Relaxed structures: Pm-3m NbRh3(111) on Fm-3m Th(111)

3 cells of NbRh3(111) on 7 of Th(111), with [11-2] along [2-31]; the film is strained by −0.6% and −0.6% in the plane and +0.6% along its normal. The learned potential PET-MAD placed the film on the substrate, for up to three pairs of terminations. DFT then relaxed up to 6 Å on each side of the interface, with the rest of the substrate held and the rest of the film rigid, and the same atoms of each slab alone.

The interface (18 Nb, 54 Rh and 28 Th atoms), relaxed in r2SCAN+rVV10:
100
Lattice="-1.7755 9.2257 0 -7.102 -6.1505 0 0 0 35.84" pbc="T T F"
Th -7.102 -6.114 6.882
Th -5.326 -3.039 6.882
Th -7.102 0.036 6.882
Th -3.551 0.036 6.882
Th -5.326 3.111 6.882
Th -1.775 3.111 6.882
Th -3.551 6.187 6.882
Th -7.102 -2.043 9.633
Th -3.551 -2.043 9.633
Th -5.327 1.033 9.633
Th -1.776 1.033 9.633
Th -7.102 4.108 9.633
Th -3.551 4.108 9.633
Th -1.776 7.183 9.633
Th -7.077 -4.036 12.482
Th -5.321 -0.98 12.478
Th -1.79 -0.993 12.477
Th -7.094 2.075 12.468
Th -3.536 2.097 12.506
Th -5.309 5.159 12.523
Th -1.777 5.161 12.495
Th -8.802 3.126 15.315
Th -5.236 -3.041 15.399
Th -7.053 0.053 15.38
Th -3.463 0.075 15.386
Th -5.22 3.111 15.369
Th -1.714 3.161 15.36
Th -3.484 6.19 15.367
Rh -3.441 -2.969 17.711
Rh -7.87 -1.43 17.698
Rh -4.297 1.629 17.698
Rh -6.122 -3.508 17.803
Rh -2.496 -0.432 17.787
Rh -6.974 1.166 17.782
Rh -1.663 2.099 17.777
Rh -6.127 3.734 17.779
Rh -2.476 6.774 17.756
Nb -3.436 4.199 18.034
Nb -5.213 -0.923 18.07
Nb -8.757 3.176 18.197
Nb -7.579 -2.962 20.015
Nb -5.775 2.159 20.009
Nb -4.017 7.267 20.008
Rh -4.902 -2.469 20.108
Rh -6.697 -0.405 20.106
Rh -4.009 0.117 20.096
Rh -3.131 2.656 20.089
Rh -4.915 4.733 20.088
Rh -2.23 5.237 20.083
Rh -1.391 0.626 20.167
Rh -8.445 1.607 20.16
Rh -7.54 4.226 20.164
Rh -7.279 -4.501 22.347
Rh -6.391 -1.942 22.335
Rh -3.725 -1.427 22.327
Rh -1.066 -0.923 22.345
Rh -5.502 0.621 22.331
Rh -7.273 2.668 22.344
Rh -4.617 3.182 22.322
Rh -1.949 3.695 22.319
Rh -3.726 5.749 22.322
Nb -4.608 -3.985 22.408
Nb -8.165 0.099 22.406
Nb -2.848 1.138 22.409
Nb -6.981 -6.041 24.562
Rh -6.093 -3.478 24.562
Rh -3.43 -2.966 24.562
Rh -7.868 -1.428 24.562
Nb -5.205 -0.916 24.562
Rh -2.542 -0.403 24.562
Rh -6.981 1.134 24.562
Rh -4.317 1.647 24.562
Rh -1.654 2.159 24.562
Rh -6.093 3.697 24.562
Nb -3.43 4.21 24.562
Rh -2.542 6.772 24.562
Rh -5.802 -5.016 26.786
Rh -4.91 -2.449 26.786
Rh -6.684 -0.406 26.786
Rh -4.027 0.109 26.786
Rh -1.358 0.619 26.786
Rh -8.461 1.651 26.786
Rh -3.135 2.676 26.786
Rh -4.909 4.72 26.786
Rh -2.251 5.234 26.786
Nb -7.578 -2.963 26.893
Nb -2.251 -1.938 26.893
Nb -5.802 2.162 26.893
Nb -4.611 -3.993 28.906
Nb -8.162 0.108 28.906
Nb -2.835 1.133 28.906
Rh -7.288 -4.484 29.002
Rh -6.401 -1.956 29.005
Rh -3.709 -1.428 29.005
Rh -1.074 -0.931 29.005
Rh -5.512 0.641 29.002
Rh -7.26 2.673 29.005
Rh -4.625 3.169 29.005
Rh -1.934 3.698 29.005
Rh -3.737 5.767 29.002

The strained slab of Pm-3m NbRh3(111) alone (18 Nb and 54 Rh atoms), relaxed in r2SCAN+rVV10:
72
Lattice="-1.7755 9.2257 0 -7.102 -6.1505 0 0 0 25.6" pbc="T T F"
Rh -3.325 -2.841 7.249
Rh -7.77 -1.317 7.249
Rh -2.443 -0.292 7.249
Rh -6.876 1.26 7.248
Rh -1.55 2.285 7.249
Rh -5.994 3.808 7.249
Rh -6.008 -3.353 7.263
Rh -4.232 1.772 7.263
Rh -2.457 6.898 7.263
Nb -6.88 -5.921 7.356
Nb -5.104 -0.796 7.356
Nb -3.329 4.33 7.356
Nb -7.473 -2.847 9.337
Nb -2.146 -1.822 9.336
Nb -5.697 2.279 9.336
Rh -5.699 -4.899 9.466
Rh -4.809 -2.331 9.466
Rh -6.578 -0.286 9.465
Rh -3.923 0.226 9.466
Rh -1.252 0.739 9.465
Rh -8.36 1.769 9.466
Rh -3.033 2.794 9.466
Rh -4.803 4.839 9.465
Rh -2.147 5.352 9.466
Rh -7.182 -4.379 11.681
Nb -4.514 -3.871 11.723
Rh -6.296 -1.823 11.681
Rh -3.626 -1.309 11.681
Rh -0.97 -0.798 11.681
Nb -8.065 0.229 11.723
Rh -5.406 0.747 11.681
Nb -2.738 1.254 11.723
Rh -7.177 2.791 11.681
Rh -4.521 3.303 11.681
Rh -1.851 3.817 11.681
Rh -3.631 5.872 11.681
Nb -6.881 -5.921 13.906
Rh -5.994 -3.359 13.906
Rh -3.33 -2.846 13.906
Rh -7.769 -1.308 13.906
Nb -5.106 -0.796 13.906
Rh -2.443 -0.283 13.906
Rh -6.881 1.254 13.906
Rh -4.218 1.767 13.906
Rh -1.555 2.279 13.906
Rh -5.994 3.817 13.906
Nb -3.33 4.329 13.906
Rh -2.443 6.892 13.906
Rh -5.703 -4.897 16.13
Rh -4.811 -2.33 16.13
Rh -6.585 -0.286 16.13
Rh -3.928 0.229 16.13
Rh -1.258 0.739 16.13
Rh -8.362 1.771 16.13
Rh -3.035 2.796 16.13
Rh -4.809 4.839 16.13
Rh -2.152 5.354 16.13
Nb -7.478 -2.844 16.237
Nb -2.152 -1.818 16.237
Nb -5.703 2.282 16.237
Rh -7.189 -4.364 18.346
Nb -4.511 -3.873 18.25
Rh -6.302 -1.837 18.349
Rh -3.61 -1.308 18.348
Rh -0.975 -0.812 18.349
Nb -8.062 0.227 18.25
Rh -5.413 0.761 18.346
Nb -2.736 1.252 18.25
Rh -7.161 2.792 18.348
Rh -4.526 3.289 18.349
Rh -1.834 3.818 18.348
Rh -3.638 5.886 18.346
